Relaxed structures from a DFT study of the 1/2⟨111⟩ edge dislocation in Nb (Im-3m)

They can include metastable forms and reference structures, such as a clean host or a free molecule. Learned potentials proposed many of the starting structures, and made any amorphous part.

A clean dipole's atoms and cell (Nb609), relaxed in PBEsol:
609
Lattice="41.1537 0 0 0.5006 32.4318 -2.6723 0 0 8.0168" pbc="T T T"
Nb 6.253 16.482 -1.353
Nb 9.005 16.602 -1.351
Nb 0.642 20.984 -1.357
Nb 3.377 21.116 -1.359
Nb 6.154 21.214 -1.357
Nb 32.295 25.3 -1.365
Nb 29.137 25.444 -1.408
Nb 26.149 25.609 -1.383
Nb 23.24 25.722 -1.362
Nb 29.421 29.862 -1.368
Nb 26.45 30.02 -1.37
Nb 23.464 30.178 -1.362
Nb 20.493 30.319 -1.351
Nb 3.54 16.326 -1.343
Nb 20.07 16.366 -1.322
Nb 17.351 16.514 -1.306
Nb 14.589 16.619 -1.31
Nb 11.795 16.652 -1.332
Nb 33.736 20.441 -1.341
Nb 31.021 20.472 -1.345
Nb 36.441 20.606 -1.341
Nb 28.324 20.668 -1.344
Nb 39.109 20.818 -1.348
Nb 25.654 20.87 -1.329
Nb 22.96 21.026 -1.316
Nb 20.217 21.148 -1.307
Nb 17.433 21.235 -1.303
Nb 8.964 21.275 -1.346
Nb 11.792 21.298 -1.327
Nb 14.62 21.285 -1.309
Nb 35.517 25.379 -1.26
Nb 38.546 25.566 -1.291
Nb 41.472 25.683 -1.305
Nb 3.204 25.774 -1.32
Nb 6.079 25.845 -1.323
Nb 20.36 25.809 -1.345
Nb 8.941 25.892 -1.322
Nb 11.794 25.913 -1.324
Nb 14.644 25.907 -1.329
Nb 17.496 25.871 -1.336
Nb 32.355 29.765 -1.345
Nb 35.281 29.821 -1.315
Nb 38.244 29.966 -1.31
Nb 41.229 30.121 -1.311
Nb 3.054 30.262 -1.319
Nb 6.004 30.381 -1.321
Nb 17.56 30.432 -1.345
Nb 8.915 30.473 -1.321
Nb 11.794 30.522 -1.327
Nb 14.667 30.507 -1.337
Nb 6.254 4.67 -0.051
Nb 8.423 9.386 -0.079
Nb 10.989 9.611 -0.099
Nb 30.267 22.91 -0.131
Nb 27.668 23.174 -0.054
Nb 28.335 27.684 -0.052
Nb 3.466 0.094 -0.004
Nb 21.062 0.062 0.002
Nb 6.432 0.234 -0.006
Nb 18.091 0.21 0.009
Nb 9.362 0.343 0
Nb 15.153 0.331 0.006
Nb 12.256 0.382 0.004
Nb 29.972 4.233 -0.003
Nb 32.829 4.22 -0.013
Nb 35.69 4.247 -0.02
Nb 27.098 4.285 0.007
Nb 38.572 4.309 -0.023
Nb 0.328 4.399 -0.028
Nb 24.196 4.371 0.019
Nb 3.272 4.517 -0.04
Nb 21.261 4.49 0.036
Nb 9.269 4.849 -0.04
Nb 15.269 4.832 0.044
Nb 12.268 4.921 0.002
Nb 29.989 8.842 -0.02
Nb 32.832 8.832 -0.014
Nb 35.677 8.847 -0.005
Nb 24.331 8.946 -0.013
Nb 27.152 8.88 -0.021
Nb 38.516 8.891 0.001
Nb 0.189 8.961 0.001
Nb 21.53 9.038 0
Nb 2.993 9.055 -0.005
Nb 5.753 9.184 -0.03
Nb 18.767 9.164 0.029
Nb 30.025 13.486 -0.037
Nb 32.834 13.462 -0.011
Nb 35.643 13.489 0.014
Nb 27.243 13.563 -0.041
Nb 38.424 13.571 0.023
Nb 24.499 13.685 -0.032
Nb 41.168 13.697 0.022
Nb 21.789 13.839 -0.02
Nb 2.723 13.855 0.017
Nb 5.413 14.028 0.009
Nb 19.101 14.01 -0.005
Nb 8.111 14.203 -0.006
Nb 16.405 14.185 0.015
Nb 10.863 14.312 -0.003
Nb 13.659 14.306 0.017
Nb 32.834 18.117 -0.008
Nb 30.05 18.17 -0.025
Nb 35.613 18.176 0.007
Nb 27.33 18.327 -0.009
Nb 38.328 18.336 -0.006
Nb 24.642 18.501 0.009
Nb 41.018 18.512 -0.017
Nb 2.561 18.679 -0.023
Nb 21.948 18.669 0.023
Nb 5.29 18.819 -0.026
Nb 19.224 18.81 0.034
Nb 8.056 18.923 -0.023
Nb 16.464 18.915 0.039
Nb 10.855 18.972 -0.004
Nb 13.668 18.969 0.025
Nb 32.816 22.831 0.007
Nb 37.985 23.183 0.041
Nb 24.95 23.332 -0.018
Nb 40.712 23.334 0.012
Nb 2.347 23.442 -0.003
Nb 22.168 23.444 0.004
Nb 5.165 23.521 -0.004
Nb 19.357 23.524 0.014
Nb 8 23.577 0
Nb 10.844 23.605 0.008
Nb 13.688 23.605 0.015
Nb 16.528 23.579 0.019
Nb 31.344 27.536 -0.024
Nb 34.34 27.54 0.022
Nb 37.351 27.692 0.046
Nb 25.332 27.864 -0.048
Nb 40.351 27.862 0.043
Nb 2.157 27.995 0.03
Nb 22.372 28.004 -0.031
Nb 5.08 28.096 0.022
Nb 19.452 28.109 -0.016
Nb 7.973 28.171 0.019
Nb 10.842 28.213 0.015
Nb 13.697 28.217 0.004
Nb 16.563 28.182 -0.005
Nb 31.402 32.069 -0.008
Nb 34.29 32.07 -0.005
Nb 28.49 32.152 -0.01
Nb 37.202 32.152 0.001
Nb 25.534 32.29 -0.009
Nb 40.156 32.286 0.003
Nb 18.283 4.646 0.051
Nb 16.09 9.361 0.079
Nb 13.525 9.603 0.113
Nb 35.372 22.93 0.115
Nb 30.178 25.365 1.248
Nb 31.871 1.915 1.329
Nb 34.744 1.939 1.32
Nb 28.993 1.959 1.339
Nb 37.639 2.015 1.318
Nb 26.084 2.051 1.344
Nb 40.573 2.125 1.318
Nb 2.388 2.257 1.312
Nb 5.374 2.407 1.307
Nb 8.35 2.561 1.309
Nb 11.289 2.669 1.326
Nb 29.03 6.545 1.329
Nb 31.88 6.526 1.323
Nb 34.731 6.535 1.32
Nb 26.174 6.591 1.336
Nb 37.588 6.572 1.32
Nb 40.457 6.633 1.319
Nb 2.186 6.715 1.31
Nb 23.303 6.665 1.348
Nb 5.09 6.82 1.293
Nb 8.056 6.966 1.277
Nb 11.171 7.139 1.28
Nb 31.89 11.143 1.316
Nb 26.264 11.237 1.301
Nb 29.066 11.171 1.302
Nb 34.72 11.15 1.336
Nb 23.497 11.338 1.308
Nb 4.638 11.546 1.349
Nb 20.774 11.475 1.318
Nb 18.093 11.647 1.333
Nb 7.31 11.738 1.339
Nb 9.995 11.943 1.341
Nb 15.423 11.867 1.341
Nb 12.711 12.01 1.343
Nb 31.9 15.791 1.319
Nb 34.697 15.808 1.342
Nb 29.116 15.856 1.303
Nb 26.374 15.984 1.309
Nb 40.195 16.045 1.345
Nb 23.666 16.143 1.327
Nb 1.742 16.212 1.335
Nb 20.971 16.311 1.344
Nb 4.442 16.38 1.326
Nb 7.164 16.528 1.318
Nb 9.932 16.627 1.326
Nb 12.728 16.65 1.349
Nb 31.925 20.435 1.326
Nb 34.64 20.483 1.33
Nb 29.215 20.591 1.328
Nb 37.33 20.683 1.332
Nb 26.546 20.809 1.338
Nb 40.001 20.878 1.321
Nb 1.548 21.032 1.315
Nb 4.298 21.153 1.313
Nb 7.088 21.239 1.318
Nb 9.906 21.287 1.332
Nb 27.133 25.564 1.283
Nb 24.203 25.687 1.302
Nb 21.319 25.782 1.323
Nb 7.034 25.863 1.35
Nb 12.744 25.914 1.347
Nb 15.594 25.898 1.341
Nb 18.449 25.853 1.334
Nb 30.404 29.816 1.308
Nb 33.329 29.766 1.341
Nb 27.444 29.964 1.302
Nb 24.459 30.127 1.306
Nb 21.48 30.275 1.318
Nb 18.533 30.398 1.326
Nb 12.751 30.525 1.342
Nb 15.628 30.487 1.332
Nb 23.134 2.177 1.352
Nb 20.152 2.327 1.364
Nb 17.168 2.49 1.367
Nb 14.212 2.633 1.36
Nb 20.416 6.762 1.37
Nb 17.481 6.888 1.389
Nb 14.42 7.092 1.423
Nb 37.54 11.195 1.351
Nb 40.332 11.278 1.356
Nb 1.933 11.395 1.355
Nb 37.469 15.9 1.352
Nb 18.261 16.468 1.362
Nb 15.515 16.592 1.366
Nb 23.863 20.978 1.353
Nb 21.136 21.112 1.362
Nb 18.365 21.21 1.369
Nb 12.736 21.298 1.352
Nb 15.561 21.273 1.367
Nb 33.421 25.299 1.376
Nb 36.551 25.456 1.396
Nb 39.527 25.609 1.377
Nb 1.281 25.716 1.361
Nb 4.164 25.8 1.351
Nb 9.893 25.902 1.35
Nb 36.265 29.866 1.36
Nb 39.238 30.019 1.363
Nb 1.07 30.17 1.359
Nb 4.041 30.304 1.352
Nb 6.979 30.416 1.351
Nb 9.877 30.496 1.35
Nb 31.122 22.846 2.548
Nb 39.539 4.336 2.648
Nb 1.305 4.434 2.641
Nb 4.262 4.564 2.628
Nb 7.258 4.731 2.623
Nb 10.27 4.892 2.644
Nb 6.654 9.24 2.632
Nb 9.279 9.484 2.561
Nb 11.838 9.611 2.641
Nb 28.166 13.532 2.63
Nb 30.959 13.473 2.642
Nb 25.409 13.641 2.636
Nb 22.689 13.785 2.648
Nb 3.467 18.73 2.648
Nb 6.208 18.859 2.647
Nb 28.553 23.1 2.598
Nb 25.866 23.288 2.643
Nb 29.34 27.622 2.624
Nb 26.328 27.809 2.62
Nb 23.354 27.961 2.635
Nb 1.479 -0.003 2.671
Nb 22.056 0.011 2.671
Nb 4.457 0.141 2.667
Nb 19.079 0.162 2.679
Nb 7.414 0.277 2.668
Nb 16.127 0.298 2.68
Nb 10.33 0.365 2.674
Nb 13.218 0.374 2.677
Nb 30.926 4.224 2.666
Nb 33.781 4.224 2.656
Nb 25.167 4.339 2.686
Nb 28.058 4.263 2.676
Nb 36.648 4.264 2.651
Nb 22.244 4.446 2.702
Nb 19.28 4.59 2.719
Nb 16.274 4.772 2.721
Nb 13.267 4.909 2.69
Nb 30.937 8.836 2.654
Nb 33.78 8.834 2.661
Nb 25.269 8.921 2.656
Nb 28.097 8.864 2.651
Nb 36.624 8.858 2.669
Nb 39.46 8.912 2.673
Nb 1.127 8.989 2.673
Nb 22.461 9.004 2.666
Nb 3.92 9.094 2.66
Nb 19.682 9.118 2.69
Nb 16.972 9.284 2.728
Nb 33.772 13.466 2.671
Nb 36.574 13.51 2.691
Nb 39.343 13.609 2.695
Nb 0.921 13.747 2.693
Nb 3.62 13.912 2.687
Nb 19.996 13.953 2.662
Nb 6.309 14.088 2.677
Nb 17.307 14.129 2.681
Nb 9.021 14.252 2.663
Nb 11.794 14.322 2.676
Nb 14.582 14.279 2.694
Nb 30.971 18.139 2.651
Nb 33.766 18.124 2.671
Nb 36.524 18.223 2.677
Nb 28.231 18.269 2.656
Nb 25.538 18.444 2.676
Nb 39.225 18.396 2.662
Nb 0.761 18.57 2.653
Nb 22.848 18.615 2.69
Nb 20.136 18.766 2.703
Nb 8.986 18.945 2.654
Nb 17.389 18.885 2.711
Nb 11.793 18.977 2.678
Nb 14.603 18.958 2.705
Nb 38.882 23.242 2.703
Nb 0.482 23.374 2.676
Nb 23.099 23.411 2.672
Nb 3.284 23.471 2.669
Nb 6.109 23.543 2.669
Nb 20.296 23.501 2.683
Nb 8.948 23.59 2.674
Nb 11.792 23.607 2.683
Nb 14.635 23.599 2.689
Nb 17.473 23.564 2.691
Nb 32.343 27.52 2.663
Nb 35.341 27.578 2.708
Nb 38.356 27.754 2.72
Nb 41.342 27.911 2.711
Nb 3.135 28.032 2.699
Nb 6.048 28.124 2.693
Nb 20.422 28.077 2.652
Nb 8.932 28.189 2.69
Nb 11.794 28.219 2.684
Nb 14.65 28.21 2.673
Nb 17.523 28.161 2.664
Nb 29.465 32.117 2.663
Nb 32.364 32.059 2.666
Nb 35.256 32.09 2.669
Nb 26.523 32.242 2.661
Nb 38.183 32.194 2.675
Nb 41.147 32.333 2.674
Nb 23.55 32.391 2.668
Nb 14.382 9.55 2.803
Nb 33.659 22.825 2.754
Nb 36.222 23.03 2.757
Nb 9.082 7.04 3.934
Nb 31.222 25.314 3.928
Nb 28.126 25.512 3.948
Nb 29.954 1.937 4.008
Nb 32.828 1.916 3.998
Nb 27.058 2.016 4.015
Nb 35.705 1.96 3.991
Nb 38.612 2.049 3.991
Nb 24.121 2.132 4.021
Nb 0.406 2.166 3.989
Nb 3.383 2.305 3.982
Nb 21.148 2.275 4.033
Nb 18.162 2.434 4.04
Nb 6.368 2.459 3.98
Nb 9.334 2.607 3.984
Nb 15.193 2.591 4.037
Nb 12.262 2.676 4.011
Nb 29.98 6.535 3.999
Nb 32.83 6.526 3.994
Nb 35.682 6.544 3.992
Nb 24.261 6.638 4.016
Nb 27.127 6.573 4.006
Nb 38.543 6.589 3.993
Nb 0.263 6.658 3.99
Nb 3.148 6.748 3.977
Nb 21.381 6.727 4.034
Nb 6.069 6.862 3.962
Nb 12.281 7.14 4.017
Nb 32.833 11.141 3.995
Nb 27.195 11.211 3.972
Nb 30.006 11.158 3.978
Nb 35.662 11.161 4.014
Nb 38.474 11.219 4.026
Nb 24.415 11.3 3.978
Nb 41.255 11.313 4.029
Nb 2.841 11.442 4.027
Nb 21.676 11.426 3.986
Nb 5.53 11.605 4.019
Nb 18.985 11.585 4
Nb 8.198 11.814 4.01
Nb 16.315 11.792 4.014
Nb 10.9 11.989 4.011
Nb 13.615 11.979 4.015
Nb 30.041 15.827 3.979
Nb 32.833 15.787 3.999
Nb 35.626 15.831 4.02
Nb 27.283 15.937 3.977
Nb 38.382 15.945 4.023
Nb 24.566 16.088 3.993
Nb 41.097 16.099 4.014
Nb 2.64 16.27 4.004
Nb 21.87 16.256 4.011
Nb 5.345 16.433 3.994
Nb 19.167 16.418 4.029
Nb 8.082 16.569 3.99
Nb 10.862 16.644 4.005
Nb 13.66 16.639 4.029
Nb 16.436 16.557 4.039
Nb 32.831 20.423 4.001
Nb 30.115 20.526 4.001
Nb 35.545 20.538 4.002
Nb 27.436 20.742 4.004
Nb 38.218 20.754 4
Nb 24.761 20.927 4.02
Nb 40.895 20.934 3.99
Nb 2.46 21.076 3.986
Nb 22.05 21.071 4.031
Nb 5.224 21.185 3.986
Nb 19.293 21.181 4.04
Nb 8.025 21.259 3.994
Nb 10.849 21.294 4.011
Nb 13.678 21.293 4.03
Nb 16.498 21.256 4.041
Nb 40.503 25.648 4.045
Nb 2.243 25.746 4.028
Nb 25.173 25.65 3.966
Nb 5.122 25.824 4.022
Nb 19.404 25.833 4.003
Nb 22.279 25.753 3.989
Nb 7.988 25.879 4.022
Nb 10.843 25.909 4.022
Nb 13.694 25.912 4.018
Nb 16.544 25.886 4.011
Nb 31.381 29.783 3.988
Nb 34.303 29.787 4.023
Nb 28.435 29.911 3.975
Nb 37.252 29.915 4.033
Nb 25.455 30.074 3.976
Nb 40.233 30.07 4.035
Nb 2.064 30.217 4.028
Nb 22.47 30.228 3.986
Nb 5.025 30.344 4.023
Nb 7.949 30.446 4.024
Nb 19.511 30.36 3.996
Nb 10.836 30.512 4.02
Nb 13.709 30.519 4.011
Nb 16.592 30.462 4.002
Nb 18.467 6.842 4.055
Nb 15.465 7.016 4.082
Nb 34.474 25.319 4.087
Nb 37.555 25.518 4.06
Nb 10.129 9.568 5.219
Nb 29.42 23.009 5.24
Nb 2.473 0.046 5.342
Nb 20.07 0.112 5.35
Nb 5.446 0.188 5.339
Nb 8.391 0.314 5.342
Nb 11.294 0.378 5.348
Nb 29.016 4.245 5.345
Nb 31.878 4.219 5.335
Nb 34.735 4.233 5.326
Nb 37.609 4.285 5.322
Nb 40.509 4.366 5.319
Nb 2.286 4.474 5.309
Nb 5.255 4.615 5.296
Nb 8.264 4.794 5.298
Nb 11.271 4.915 5.332
Nb 31.884 8.833 5.328
Nb 34.729 8.839 5.336
Nb 26.21 8.9 5.326
Nb 29.042 8.851 5.323
Nb 37.571 8.873 5.344
Nb 40.403 8.935 5.346
Nb 2.062 9.021 5.343
Nb 23.394 8.973 5.335
Nb 4.84 9.137 5.324
Nb 7.544 9.306 5.289
Nb 29.093 13.506 5.304
Nb 31.896 13.465 5.323
Nb 26.324 13.6 5.305
Nb 23.592 13.733 5.316
Nb 20.892 13.896 5.33
Nb 7.208 14.147 5.344
Nb 18.205 14.069 5.345
Nb 9.937 14.29 5.336
Nb 31.901 18.122 5.33
Nb 34.694 18.142 5.349
Nb 29.137 18.215 5.322
Nb 37.428 18.278 5.344
Nb 26.433 18.386 5.343
Nb 40.122 18.454 5.33
Nb 1.659 18.626 5.323
Nb 4.376 18.776 5.319
Nb 7.13 18.894 5.32
Nb 9.919 18.962 5.332
Nb 31.98 22.827 5.271
Nb 26.774 23.236 5.304
Nb 1.413 23.41 5.344
Nb 24.028 23.374 5.336
Nb 4.223 23.497 5.341
Nb 7.054 23.562 5.342
Nb 9.896 23.599 5.349
Nb 30.343 27.571 5.305
Nb 27.329 27.749 5.291
Nb 24.341 27.915 5.302
Nb 21.395 28.042 5.319
Nb 18.486 28.137 5.333
Nb 15.606 28.198 5.342
Nb 30.435 32.089 5.336
Nb 33.326 32.059 5.339
Nb 36.227 32.117 5.344
Nb 27.509 32.195 5.333
Nb 39.168 32.239 5.348
Nb 24.543 32.34 5.338
Nb 0.986 32.381 5.345
Nb 17.106 0.257 5.353
Nb 14.184 0.356 5.35
Nb 26.134 4.31 5.355
Nb 23.222 4.407 5.369
Nb 20.272 4.538 5.386
Nb 17.28 4.707 5.395
Nb 14.267 4.88 5.378
Nb 20.603 9.076 5.352
Nb 17.864 9.219 5.386
Nb 12.672 9.612 5.396
Nb 34.709 13.474 5.352
Nb 37.501 13.538 5.366
Nb 40.258 13.651 5.367
Nb 1.824 13.799 5.363
Nb 4.516 13.97 5.357
Nb 15.497 14.237 5.365
Nb 12.727 14.32 5.355
Nb 23.746 18.559 5.358
Nb 21.044 18.719 5.371
Nb 18.309 18.849 5.382
Nb 15.536 18.939 5.382
Nb 12.731 18.976 5.361
Nb 37.097 23.114 5.402
Nb 39.793 23.291 5.365
Nb 18.416 23.545 5.361
Nb 21.233 23.474 5.352
Nb 12.74 23.607 5.357
Nb 15.582 23.591 5.363
Nb 33.34 27.521 5.351
Nb 36.345 27.63 5.387
Nb 39.356 27.81 5.391
Nb 1.176 27.955 5.379
Nb 4.109 28.065 5.368
Nb 7.012 28.149 5.364
Nb 9.888 28.203 5.361
Nb 12.745 28.22 5.353
Nb 15.23 9.457 5.455
Nb 34.519 22.855 5.465
Nb 4.115 6.782 6.642
Nb 7.057 6.909 6.628
Nb 10.126 7.108 6.597
Nb 28.129 11.189 6.645
Nb 25.337 11.266 6.647
Nb 28.197 15.894 6.647
Nb 30.913 1.923 6.676
Nb 33.785 1.924 6.667
Nb 28.027 1.985 6.685
Nb 36.67 1.986 6.663
Nb 25.105 2.09 6.691
Nb 39.59 2.086 6.663
Nb 1.395 2.211 6.659
Nb 22.142 2.224 6.701
Nb 4.378 2.356 6.652
Nb 19.157 2.38 6.711
Nb 7.362 2.512 6.653
Nb 16.178 2.541 6.711
Nb 10.314 2.645 6.661
Nb 13.237 2.663 6.696
Nb 30.93 6.529 6.669
Nb 33.78 6.529 6.665
Nb 25.218 6.613 6.684
Nb 28.079 6.557 6.676
Nb 36.635 6.557 6.664
Nb 39.5 6.61 6.665
Nb 1.224 6.686 6.659
Nb 22.342 6.694 6.699
Nb 19.444 6.8 6.722
Nb 16.484 6.943 6.741
Nb 13.376 7.133 6.749
Nb 30.947 11.148 6.655
Nb 33.777 11.144 6.674
Nb 36.602 11.176 6.691
Nb 39.405 11.246 6.7
Nb 1.019 11.352 6.701
Nb 22.584 11.38 6.656
Nb 3.742 11.492 6.697
Nb 19.878 11.527 6.667
Nb 6.421 11.668 6.687
Nb 17.204 11.716 6.683
Nb 9.092 11.885 6.684
Nb 14.521 11.929 6.685
Nb 11.805 12.014 6.685
Nb 30.969 15.805 6.656
Nb 33.766 15.793 6.679
Nb 36.55 15.861 6.696
Nb 25.469 16.035 6.659
Nb 39.29 15.993 6.693
Nb 0.843 16.155 6.683
Nb 22.768 16.199 6.677
